Relaxed structures from a DFT study of an O vacancy near the interface of amorphous HfO2 on monolayer MoS2

They can include metastable forms and reference structures, such as a clean host or a free molecule. Learned potentials proposed many of the starting structures, and made any amorphous part.

A periodic cell (H8Hf46Mo16O95S32, charge +2), relaxed in r2SCAN+rVV10:
197
Lattice="12.6898 0 0 0 10.9897 0 0 0 19.6023" pbc="T T T"
S 7.73 1.397 1.51
S 10.937 1.403 1.545
S 6.143 4.139 1.533
S 9.35 4.124 1.522
S 12.526 4.128 1.537
S 1.419 6.884 1.531
S 7.733 6.89 1.504
S 10.934 6.874 1.49
S 12.537 9.646 1.499
S 3.005 9.654 1.54
S 9.343 9.661 1.513
S 1.412 1.396 1.552
S 4.56 1.403 1.555
S 2.986 4.138 1.579
S 4.548 6.909 1.57
S 6.15 9.652 1.555
Mo 9.331 5.974 3.05
Mo 10.94 8.716 3.036
Mo 2.987 0.482 3.117
Mo 6.159 0.488 3.102
Mo 9.325 0.488 3.07
Mo 12.512 0.465 3.094
Mo 1.403 3.221 3.125
Mo 4.578 3.227 3.119
Mo 7.748 3.231 3.07
Mo 10.93 3.234 3.102
Mo 2.988 5.974 3.12
Mo 6.162 5.979 3.082
Mo 12.515 5.972 3.076
Mo 1.414 8.717 3.078
Mo 4.578 8.733 3.114
Mo 7.748 8.721 3.066
S 7.749 1.409 4.639
S 10.893 1.381 4.649
S 6.182 4.155 4.643
S 9.327 4.159 4.633
S 7.761 6.896 4.618
S 10.904 6.891 4.592
S 9.35 9.616 4.585
S 12.513 9.604 4.609
S 1.38 1.374 4.66
S 4.58 1.394 4.676
S 3 4.144 4.689
S 12.502 4.163 4.659
S 1.397 6.894 4.655
S 4.592 6.893 4.659
S 2.982 9.63 4.662
S 6.184 9.639 4.662
H 8.694 10.257 6.727
H 11.254 7.312 6.939
H 9.078 3.45 7.169
H 6.246 5.498 7.215
O 2.507 1.952 7.326
O 11.901 10.592 7.31
O 12.058 2.531 7.384
O 12.102 7.424 7.39
O 9.113 10.763 7.43
Hf 10.744 1.128 7.52
O 6.742 6.27 7.513
O 1.59 4.706 7.638
O 3.653 6.553 7.603
O 5.303 3.744 7.792
O 1.806 9.569 7.829
O 4.246 9.934 7.898
O 8.945 2.913 7.973
Hf 2.705 0.301 8.319
Hf 3.587 4.667 8.289
O 11.007 4.942 8.312
Hf 1.026 2.84 8.391
Hf 12.577 9.166 8.434
O 6.745 0.826 8.509
O 7.623 8.863 8.476
Hf 0.085 5.762 8.579
Hf 3.234 8.129 8.607
Hf 6.767 2.826 8.695
Hf 6.001 9.99 8.777
O 1.319 7.407 9.078
O 0.938 1.015 9.282
Hf 7.222 6.884 9.28
O 10.42 0.644 9.422
O 9.182 6.459 9.414
Hf 9.156 9.924 9.394
O 5.297 7.993 9.489
O 10.733 8.785 9.457
O 2.908 3.219 9.618
Hf 9.633 4.427 9.605
O 7.474 4.598 9.607
O 0.504 4.184 9.925
O 3.718 5.547 10.148
O 3.145 0.194 10.262
O 12.154 6.502 10.437
O 0.5 9.633 10.35
O 5.881 2.615 10.473
O 11.015 3.161 10.609
O 3.077 8.304 10.722
O 5.822 10.516 10.659
O 8.379 2.595 10.837
O 8.464 8.505 10.873
Hf 10.205 7.311 11.025
O 8.589 10.978 11.109
Hf 1.094 0.506 11.236
O 6.491 6.263 11.173
Hf 0.874 7.847 11.191
Hf 10.155 1.534 11.267
Hf 4.597 6.976 11.318
O 10.234 5.313 11.428
Hf 6.85 1.102 11.534
Hf 2.92 4.011 11.474
Hf 6.804 4.204 11.622
Hf 12.168 4.64 11.669
Hf 4.039 10.22 11.793
O 1.487 5.474 11.94
O 11.96 0.749 12.122
O 1.76 2.295 12.095
O 11.661 8.245 12.129
O 4.853 4.283 12.299
O 5.216 8.644 12.469
O 2.133 10.322 12.506
O 4.837 0.734 12.771
Hf 8.206 9.31 12.761
O 8.206 4.697 13.037
O 9.282 7.415 13.023
O 1.529 7.932 13.03
O 6.831 2.524 13.067
O 3.738 6.58 13.136
O 9.73 1.721 13.236
O 7.217 10.951 13.272
O 12.3 3.578 13.386
O 9.937 9.878 13.405
O 2.757 4.056 13.683
O 12.194 6.165 13.651
Hf 1.769 6.104 14.005
Hf 11.136 0.4 14.109
Hf 11.062 7.969 14.077
Hf 1.32 2.612 14.171
O 6.006 5.971 14.194
Hf 8.528 3.053 14.313
Hf 5.014 7.78 14.34
Hf 8.044 6.314 14.41
O 7.164 8.34 14.383
Hf 1.597 9.489 14.395
Hf 5.907 0.921 14.511
Hf 4.621 4.491 14.477
O 12.238 9.652 14.503
O 1.737 0.574 14.675
O 3.549 9.135 14.835
O 4.72 2.485 15.119
O 9.987 6.178 15.141
Hf 11.559 4.804 15.187
O 12.434 1.76 15.337
O 0.928 4.592 15.338
O 10.189 3.275 15.446
O 1.33 7.57 15.372
O 7.795 4.556 15.518
O 3.42 5.864 15.476
O 7.488 1.823 15.553
O 5.668 10.325 15.663
O 10.154 0.557 15.779
O 9.932 8.733 15.835
O 2.236 2.622 16.13
O 11.973 6.583 16.404
O 5.227 7.824 16.36
O 7.838 6.955 16.468
O 5.267 4.502 16.585
Hf 7.061 8.911 16.613
O 1.617 9.697 16.634
Hf 1.257 0.741 16.728
Hf 3.874 9.538 16.86
Hf 11.208 2.105 17.036
Hf 4.202 2.48 17.114
Hf 10.15 7.138 17.103
O 8.055 10.562 17.114
O 11.807 4.11 17.161
O 3.315 0.549 17.313
Hf 1.198 4.011 17.316
Hf 7.188 5.091 17.342
Hf 0.797 7.759 17.254
Hf 10.235 10.211 17.335
O 12.047 0.138 17.388
Hf 7.723 1.571 17.538
Hf 3.777 6.016 17.457
O 1.6 5.956 17.847
O 3.041 7.939 17.8
O 5.774 1.587 17.919
O 11.57 8.492 17.926
O 0.509 2.229 18.014
O 7.821 3.457 18.143
O 3.226 4.03 18.057
O 5.633 9.458 18.144
O 9.731 1.277 18.181
O 9.15 5.686 18.219
O 8.902 8.546 18.213
O 5.652 6.1 18.5
H 5.818 10.312 18.565
H 9.532 4.918 18.662
H 5.811 6.856 19.079
H 8.785 8.401 19.159

A periodic cell (H8Hf46Mo16O95S32, charge +2), relaxed in r2SCAN+rVV10:
197
Lattice="12.6898 0 0 0 10.9897 0 0 0 19.6023" pbc="T T T"
S 11.344 6.813 1.431
S 0.28 9.589 1.434
S 9.75 9.595 1.445
S 1.85 1.356 1.501
S 4.981 1.369 1.546
S 8.116 1.358 1.479
S 11.345 1.35 1.452
S 0.262 4.081 1.473
S 6.545 4.111 1.534
S 9.739 4.08 1.466
S 1.853 6.835 1.501
S 8.121 6.84 1.499
S 3.438 9.61 1.522
S 6.561 9.607 1.537
S 3.423 4.107 1.565
S 4.972 6.882 1.608
Mo 0.24 0.424 3.016
Mo 9.741 0.433 2.99
Mo 8.158 3.187 3.043
Mo 11.338 3.181 3.021
Mo 0.239 5.919 3.02
Mo 9.743 5.924 3.007
Mo 1.835 8.673 3.041
Mo 8.17 8.675 3.045
Mo 11.362 8.662 2.967
Mo 3.403 0.44 3.094
Mo 6.574 0.445 3.088
Mo 1.819 3.177 3.078
Mo 4.993 3.189 3.119
Mo 3.395 5.933 3.118
Mo 6.578 5.933 3.103
Mo 4.995 8.703 3.12
S 11.308 1.329 4.544
S 11.326 6.835 4.535
S 0.235 9.579 4.54
S 9.802 9.575 4.524
S 1.785 1.335 4.625
S 8.193 1.36 4.599
S 0.212 4.102 4.596
S 9.76 4.104 4.58
S 1.781 6.853 4.623
S 8.197 6.851 4.612
S 3.383 9.596 4.65
S 4.99 1.351 4.661
S 3.386 4.098 4.674
S 6.605 4.097 4.655
S 4.993 6.855 4.663
S 6.615 9.602 4.654
H 11.477 8.322 6.684
H 8.499 10.084 6.714
H 8.951 3.447 7.093
O 11.68 2.57 7.245
H 5.599 6.33 7.157
O 12.221 7.992 7.202
O 12.113 10.711 7.179
O 9.133 10.552 7.265
Hf 10.672 0.945 7.367
O 3.54 6.357 7.414
O 2.151 2.825 7.568
O 6.462 6.295 7.591
O 5.045 3.57 7.806
O 8.755 2.942 7.9
O 4.68 0.58 7.958
O 1.102 5.035 8.007
O 2.443 9.552 7.976
Hf 3.312 4.523 8.195
Hf 0.51 9.549 8.335
Hf 12.353 6.293 8.386
O 7.436 8.987 8.438
Hf 0.312 3.166 8.538
O 11.096 4.796 8.471
Hf 6.644 2.783 8.623
Hf 3.018 1.366 8.724
Hf 3.172 7.771 8.726
Hf 5.823 10.23 8.826
O 7.232 0.743 9.073
O 1.137 7.603 9.079
O 0.914 1.224 9.232
Hf 7.09 7.054 9.245
O 5.072 8.295 9.232
O 10.384 0.6 9.304
Hf 9.045 9.919 9.342
O 8.993 6.336 9.351
O 10.512 8.649 9.436
Hf 9.478 4.303 9.644
O 7.318 4.463 9.573
O 3.296 3.012 9.838
O 3.396 5.678 9.96
O 0.376 9.732 10.317
O 2.985 0.209 10.37
O 5.861 2.564 10.441
O 11.112 3.102 10.431
O 0.78 3.842 10.438
O 12.07 6.472 10.396
O 5.633 10.613 10.743
O 8.512 2.628 10.809
O 8.245 8.447 10.82
O 2.933 8.155 10.872
O 6.235 6.285 10.984
Hf 10.039 7.284 10.951
Hf 1.03 0.523 11.225
Hf 10.217 1.488 11.192
Hf 0.706 7.908 11.228
O 8.729 10.893 11.177
Hf 6.996 1.084 11.334
O 10.128 5.24 11.377
Hf 2.573 3.933 11.5
Hf 6.574 4.211 11.533
Hf 4.33 6.721 11.525
Hf 12.089 4.67 11.721
Hf 3.862 10.078 11.802
O 1.365 5.621 12.003
O 11.489 8.218 12.09
O 11.9 0.733 12.156
O 1.779 2.154 12.248
O 4.63 4.553 12.17
O 5.106 8.499 12.398
O 1.897 10.206 12.487
Hf 8.097 9.296 12.721
O 6.672 2.47 12.908
O 7.971 4.716 12.947
O 9.143 7.384 12.969
O 4.351 0.451 13.074
O 1.284 7.904 13.101
O 7.006 10.919 13.097
O 9.637 1.704 13.16
O 12.218 3.535 13.353
O 3.577 6.611 13.405
O 9.797 9.836 13.461
O 2.606 4.064 13.658
O 12.014 6.117 13.665
Hf 10.992 0.391 14.116
Hf 1.583 6.089 14.079
Hf 10.901 7.963 14.059
Hf 1.214 2.557 14.22
Hf 8.377 3.029 14.194
O 5.853 6.048 14.207
Hf 5.722 0.855 14.402
Hf 7.91 6.299 14.373
Hf 4.978 7.935 14.375
O 7.111 8.348 14.384
Hf 1.435 9.46 14.427
Hf 4.446 4.581 14.516
O 12.082 9.632 14.511
O 1.595 0.517 14.725
O 3.374 9.078 14.89
O 4.629 2.521 15.059
O 9.849 6.179 15.13
Hf 11.393 4.764 15.215
O 12.297 1.731 15.34
O 7.388 1.776 15.416
O 10.023 3.249 15.388
O 0.752 4.528 15.357
O 7.647 4.524 15.438
O 1.144 7.544 15.441
O 5.58 10.185 15.54
O 3.137 5.679 15.625
O 10.019 0.539 15.793
O 9.826 8.706 15.853
O 2.123 2.586 16.138
O 5.09 7.779 16.41
O 11.823 6.488 16.495
O 7.71 6.922 16.455
O 5.136 4.495 16.568
Hf 6.939 8.881 16.647
O 1.478 9.651 16.715
Hf 1.147 0.692 16.763
Hf 3.718 9.468 16.899
Hf 11.085 2.053 17.04
Hf 4.097 2.451 17.051
Hf 10.007 7.108 17.109
O 7.943 10.526 17.085
O 11.656 4.037 17.176
O 3.215 0.512 17.297
Hf 1.067 3.973 17.335
Hf 7.074 5.049 17.29
Hf 0.644 7.703 17.325
O 11.92 0.1 17.401
Hf 7.644 1.549 17.391
Hf 10.113 10.173 17.356
Hf 3.635 5.946 17.528
O 5.698 1.531 17.785
O 1.443 5.896 17.94
O 2.901 7.878 17.859
O 0.395 2.187 18.029
O 11.423 8.46 17.958
O 7.727 3.411 18.063
O 3.107 3.954 18.081
O 5.497 9.535 18.127
O 9.605 1.232 18.181
O 9.017 5.643 18.209
O 8.742 8.518 18.229
H 5.662 10.445 18.431
O 5.555 5.987 18.505
H 9.406 4.867 18.632
H 5.712 6.653 19.187
H 8.621 8.327 19.167

A periodic cell (H8Hf46Mo16O95S32, charge +2), relaxed in r2SCAN+rVV10:
197
Lattice="12.6898 0 0 0 10.9897 0 0 0 19.6023" pbc="T T T"
S 1.437 1.502 1.528
S 4.592 1.507 1.53
S 7.763 1.501 1.501
S 10.962 1.509 1.535
S 6.179 4.236 1.52
S 9.378 4.221 1.522
S 12.548 4.23 1.528
S 1.444 6.983 1.517
S 7.764 6.983 1.492
S 10.959 6.968 1.479
S 12.564 9.748 1.479
S 3.031 9.756 1.515
S 6.182 9.755 1.526
S 9.373 9.767 1.492
S 3.017 4.244 1.56
S 4.579 7.013 1.554
Mo 9.359 6.073 3.046
Mo 7.775 8.822 3.043
Mo 10.968 8.815 3.017
Mo 3.014 0.587 3.09
Mo 6.188 0.587 3.079
Mo 9.355 0.588 3.061
Mo 12.541 0.567 3.074
Mo 1.432 3.325 3.106
Mo 4.61 3.329 3.099
Mo 7.774 3.33 3.067
Mo 10.959 3.333 3.1
Mo 3.017 6.077 3.104
Mo 6.191 6.076 3.067
Mo 12.542 6.072 3.067
Mo 1.443 8.82 3.057
Mo 4.608 8.842 3.089
S 1.411 1.479 4.633
S 7.772 1.503 4.629
S 10.93 1.475 4.65
S 6.203 4.256 4.636
S 9.354 4.258 4.63
S 1.428 6.999 4.639
S 4.622 7.005 4.633
S 7.783 6.999 4.608
S 10.934 6.997 4.582
S 3.009 9.742 4.638
S 6.213 9.74 4.636
S 9.377 9.711 4.563
S 12.542 9.704 4.589
S 4.608 1.492 4.651
S 3.034 4.244 4.67
S 12.537 4.262 4.654
H 8.723 10.287 6.693
H 11.281 7.133 7.005
H 9.074 3.401 7.147
H 5.847 6.595 7.112
O 2.596 1.745 7.253
O 12.146 7.271 7.414
O 11.996 10.538 7.373
O 9.141 10.784 7.403
Hf 10.84 1.086 7.534
O 3.715 6.483 7.476
O 12.229 2.421 7.572
O 1.732 4.551 7.67
O 6.483 6.16 7.693
O 4.384 9.659 7.657
O 5.34 3.448 7.766
O 1.863 9.414 7.875
O 8.982 2.877 7.963
Hf 2.909 0.069 8.178
Hf 3.758 4.608 8.217
Hf 1.282 2.674 8.445
O 11.098 4.829 8.353
Hf 12.588 9.036 8.449
O 7.528 8.879 8.476
Hf 0.185 5.613 8.582
Hf 3.298 7.959 8.628
Hf 6.844 2.759 8.751
O 6.922 0.709 8.981
Hf 5.883 9.929 8.976
O 1.364 7.278 9.079
O 9.189 6.401 9.333
Hf 7.236 6.907 9.336
O 10.447 0.642 9.417
O 1.395 0.873 9.436
O 10.687 8.788 9.388
Hf 9.088 9.958 9.365
O 3.101 3.142 9.572
Hf 9.648 4.385 9.602
O 7.475 4.562 9.609
O 5.259 7.948 9.586
O 3.981 10.815 9.878
O 3.642 5.579 10.019
O 0.734 4.097 10.054
O 0.492 9.546 10.348
O 12.15 6.438 10.376
O 5.891 2.62 10.512
O 11.082 3.155 10.613
O 8.427 2.594 10.798
O 3.057 8.167 10.797
O 8.454 8.453 10.79
Hf 10.2 7.303 10.956
O 6.208 10.149 10.975
O 6.516 6.256 11.194
Hf 0.912 7.73 11.186
O 8.696 10.951 11.152
Hf 0.978 0.399 11.325
Hf 10.15 1.538 11.263
Hf 2.733 3.984 11.354
O 10.211 5.304 11.408
Hf 4.559 6.763 11.41
Hf 6.867 1.045 11.465
Hf 6.768 4.189 11.614
Hf 12.136 4.636 11.68
Hf 4.159 10.053 11.733
O 1.449 5.57 11.934
O 11.894 0.683 12.15
O 1.709 2.23 12.054
O 11.636 8.184 12.086
O 4.755 4.472 12.162
O 2.235 10.328 12.402
O 5.175 8.485 12.507
O 4.875 0.653 12.672
Hf 8.102 9.303 12.672
O 6.788 2.534 13.026
O 8.186 4.689 13.027
O 9.215 7.407 12.964
O 1.48 7.951 13.044
O 9.719 1.736 13.231
O 7.296 0.022 13.304
O 3.666 6.547 13.255
O 12.277 3.566 13.37
O 9.859 9.823 13.398
O 2.691 4.03 13.599
O 12.153 6.15 13.654
Hf 1.703 6.098 14.026
Hf 10.982 7.977 14.022
Hf 11.03 0.347 14.125
Hf 1.277 2.588 14.147
O 5.967 5.942 14.181
Hf 8.485 3.048 14.294
Hf 5.881 0.909 14.447
Hf 4.536 4.501 14.435
Hf 8.013 6.314 14.383
Hf 4.979 7.75 14.391
O 7.123 8.332 14.368
Hf 1.569 9.474 14.386
O 12.202 9.636 14.452
O 1.695 0.548 14.616
O 3.506 9.103 14.852
O 4.673 2.483 15.048
O 9.962 6.216 15.117
Hf 11.512 4.805 15.202
O 12.39 1.724 15.318
O 0.88 4.568 15.328
O 10.151 3.276 15.44
O 1.271 7.558 15.385
O 7.429 1.837 15.539
O 7.79 4.565 15.505
O 3.331 5.783 15.52
O 5.638 10.304 15.608
O 10.08 0.559 15.797
O 9.918 8.751 15.845
O 2.198 2.602 16.09
O 5.193 7.805 16.402
O 11.937 6.523 16.469
O 7.802 6.965 16.453
O 5.231 4.481 16.553
Hf 7.023 8.922 16.592
O 1.569 9.685 16.617
Hf 1.212 0.724 16.697
Hf 3.828 9.523 16.866
Hf 11.17 2.089 17.024
Hf 4.178 2.467 17.06
Hf 10.116 7.144 17.097
O 8.014 10.558 17.132
O 11.779 4.074 17.164
O 3.277 0.537 17.272
Hf 1.168 3.985 17.302
Hf 7.151 5.087 17.316
Hf 0.757 7.734 17.273
O 12.004 0.123 17.372
Hf 10.191 10.205 17.362
Hf 7.689 1.577 17.512
Hf 3.731 5.981 17.477
O 2.987 7.921 17.8
O 5.738 1.57 17.887
O 1.569 5.922 17.872
O 11.543 8.486 17.935
O 0.491 2.199 17.996
O 3.195 3.984 18.043
O 7.774 3.458 18.133
O 5.588 9.508 18.121
O 9.696 1.281 18.187
O 9.112 5.683 18.198
O 8.877 8.542 18.226
O 5.611 6.054 18.505
H 5.766 10.39 18.486
H 9.495 4.915 18.641
H 5.772 6.797 19.099
H 8.745 8.359 19.163

A periodic cell (H8Hf46Mo16O95S32, charge +2), relaxed in HSE06+D3(BJ):
197
Lattice="12.6898 0 0 0 10.9897 0 0 0 19.6023" pbc="T T T"
S 1.362 1.481 1.544
S 4.526 1.485 1.54
S 7.702 1.481 1.527
S 6.115 4.216 1.536
S 9.312 4.207 1.548
S 12.472 4.212 1.55
S 1.368 6.964 1.531
S 7.702 6.967 1.516
S 10.888 6.953 1.513
S 2.957 9.736 1.526
S 6.115 9.733 1.539
S 9.301 9.745 1.529
S 12.486 9.73 1.506
S 10.891 1.49 1.565
S 2.945 4.22 1.565
S 4.514 6.991 1.558
Mo 7.701 8.801 3.048
Mo 10.897 8.797 3.032
Mo 12.474 0.549 3.079
Mo 2.946 0.568 3.079
Mo 6.119 0.566 3.073
Mo 9.286 0.569 3.072
Mo 1.363 3.305 3.097
Mo 4.54 3.309 3.085
Mo 7.706 3.311 3.068
Mo 10.889 3.316 3.106
Mo 2.947 6.057 3.086
Mo 6.121 6.057 3.061
Mo 9.29 6.055 3.056
Mo 12.473 6.054 3.07
Mo 1.372 8.801 3.053
Mo 4.537 8.821 3.076
S 1.352 1.463 4.61
S 4.538 1.475 4.618
S 7.697 1.484 4.609
S 10.868 1.458 4.634
S 2.964 4.226 4.63
S 6.127 4.237 4.608
S 9.283 4.239 4.615
S 12.476 4.242 4.631
S 1.367 6.979 4.609
S 4.547 6.984 4.6
S 7.706 6.978 4.59
S 10.869 6.977 4.575
S 2.942 9.722 4.606
S 6.133 9.721 4.609
S 9.298 9.692 4.555
S 12.479 9.687 4.574
H 8.8 10.259 6.681
H 11.335 7.137 6.954
H 9.061 3.422 7.144
H 5.815 6.545 7.161
O 2.591 1.745 7.26
O 12.178 7.271 7.4
O 12.017 10.524 7.371
O 9.163 10.775 7.404
Hf 10.867 1.064 7.527
O 3.762 6.47 7.509
O 12.236 2.41 7.57
O 1.734 4.547 7.677
O 6.571 6.218 7.657
O 4.393 9.67 7.659
O 5.35 3.486 7.782
O 1.881 9.415 7.875
O 8.969 2.91 7.961
Hf 2.916 0.074 8.178
Hf 3.75 4.597 8.241
O 11.111 4.84 8.36
Hf 1.281 2.673 8.453
O 7.546 8.901 8.504
Hf 12.614 9.027 8.452
Hf 0.194 5.618 8.585
Hf 3.317 7.969 8.626
Hf 6.853 2.781 8.756
O 6.899 0.736 8.971
Hf 5.894 9.945 8.974
O 1.378 7.284 9.076
O 9.202 6.408 9.349
Hf 7.255 6.92 9.333
O 10.462 0.644 9.411
O 1.406 0.873 9.441
O 10.715 8.783 9.39
Hf 9.12 9.952 9.37
O 3.096 3.136 9.584
Hf 9.662 4.394 9.606
O 7.495 4.57 9.627
O 5.273 7.949 9.576
O 3.986 10.809 9.874
O 3.653 5.556 10.05
O 0.738 4.1 10.056
O 12.176 6.44 10.38
O 0.518 9.544 10.35
O 5.913 2.639 10.523
O 11.086 3.163 10.619
O 8.443 2.591 10.793
O 3.077 8.162 10.782
O 8.495 8.463 10.806
Hf 10.227 7.304 10.96
O 6.214 10.162 10.966
O 8.711 10.957 11.144
O 6.518 6.261 11.185
Hf 0.935 7.731 11.19
Hf 0.998 0.401 11.328
Hf 10.163 1.542 11.259
Hf 2.756 3.987 11.37
O 10.236 5.311 11.409
Hf 4.572 6.77 11.411
Hf 6.882 1.053 11.461
Hf 6.784 4.2 11.624
Hf 12.155 4.638 11.68
Hf 4.182 10.069 11.733
O 1.466 5.567 11.942
O 11.912 0.692 12.138
O 1.729 2.228 12.063
O 11.666 8.178 12.087
O 4.78 4.472 12.182
O 2.259 10.333 12.399
O 5.173 8.491 12.502
O 4.906 0.665 12.665
Hf 8.147 9.316 12.679
O 6.823 2.536 13.026
O 8.199 4.702 13.037
O 9.247 7.421 12.975
O 1.515 7.95 13.043
O 9.748 1.747 13.226
O 7.316 0.026 13.291
O 3.698 6.542 13.267
O 12.308 3.578 13.368
O 9.896 9.834 13.398
O 2.713 4.035 13.598
O 12.179 6.158 13.669
Hf 1.722 6.103 14.029
Hf 11.013 7.99 14.02
Hf 11.065 0.363 14.117
Hf 1.3 2.595 14.147
O 5.992 5.959 14.195
Hf 8.516 3.062 14.293
Hf 5.915 0.928 14.437
Hf 4.554 4.524 14.438
Hf 8.042 6.327 14.394
Hf 5.01 7.765 14.385
O 7.148 8.341 14.36
Hf 1.595 9.476 14.385
O 12.234 9.652 14.427
O 1.712 0.549 14.616
O 3.531 9.11 14.851
O 4.707 2.498 15.049
O 9.994 6.236 15.127
Hf 11.541 4.818 15.209
O 12.418 1.731 15.311
O 0.904 4.567 15.327
O 10.182 3.289 15.43
O 1.274 7.569 15.38
O 7.462 1.847 15.532
O 7.823 4.582 15.511
O 3.34 5.784 15.526
O 5.669 10.316 15.591
O 10.117 0.565 15.789
O 9.982 8.756 15.846
O 2.223 2.601 16.085
O 5.212 7.83 16.397
O 11.965 6.504 16.501
O 7.823 6.99 16.459
O 5.25 4.501 16.552
Hf 7.029 8.947 16.587
O 1.599 9.688 16.613
Hf 1.243 0.728 16.691
Hf 3.843 9.52 16.863
Hf 11.203 2.089 17.016
Hf 4.203 2.466 17.055
Hf 10.154 7.157 17.107
O 8.045 10.562 17.126
O 11.81 4.063 17.159
O 3.3 0.542 17.266
Hf 1.194 3.984 17.299
Hf 7.176 5.101 17.319
Hf 0.787 7.729 17.274
Hf 10.226 10.214 17.349
O 12.033 0.133 17.37
Hf 7.718 1.585 17.506
Hf 3.749 5.973 17.481
O 3.005 7.919 17.795
O 5.766 1.572 17.875
O 1.602 5.916 17.877
O 11.592 8.487 17.934
O 0.523 2.199 17.986
O 3.219 3.979 18.036
O 7.786 3.465 18.125
O 5.603 9.55 18.109
O 9.72 1.289 18.171
O 9.132 5.694 18.199
O 8.946 8.564 18.237
H 5.764 10.447 18.434
O 5.627 6.049 18.509
H 9.506 4.931 18.647
H 5.779 6.738 19.16
H 8.831 8.43 19.179
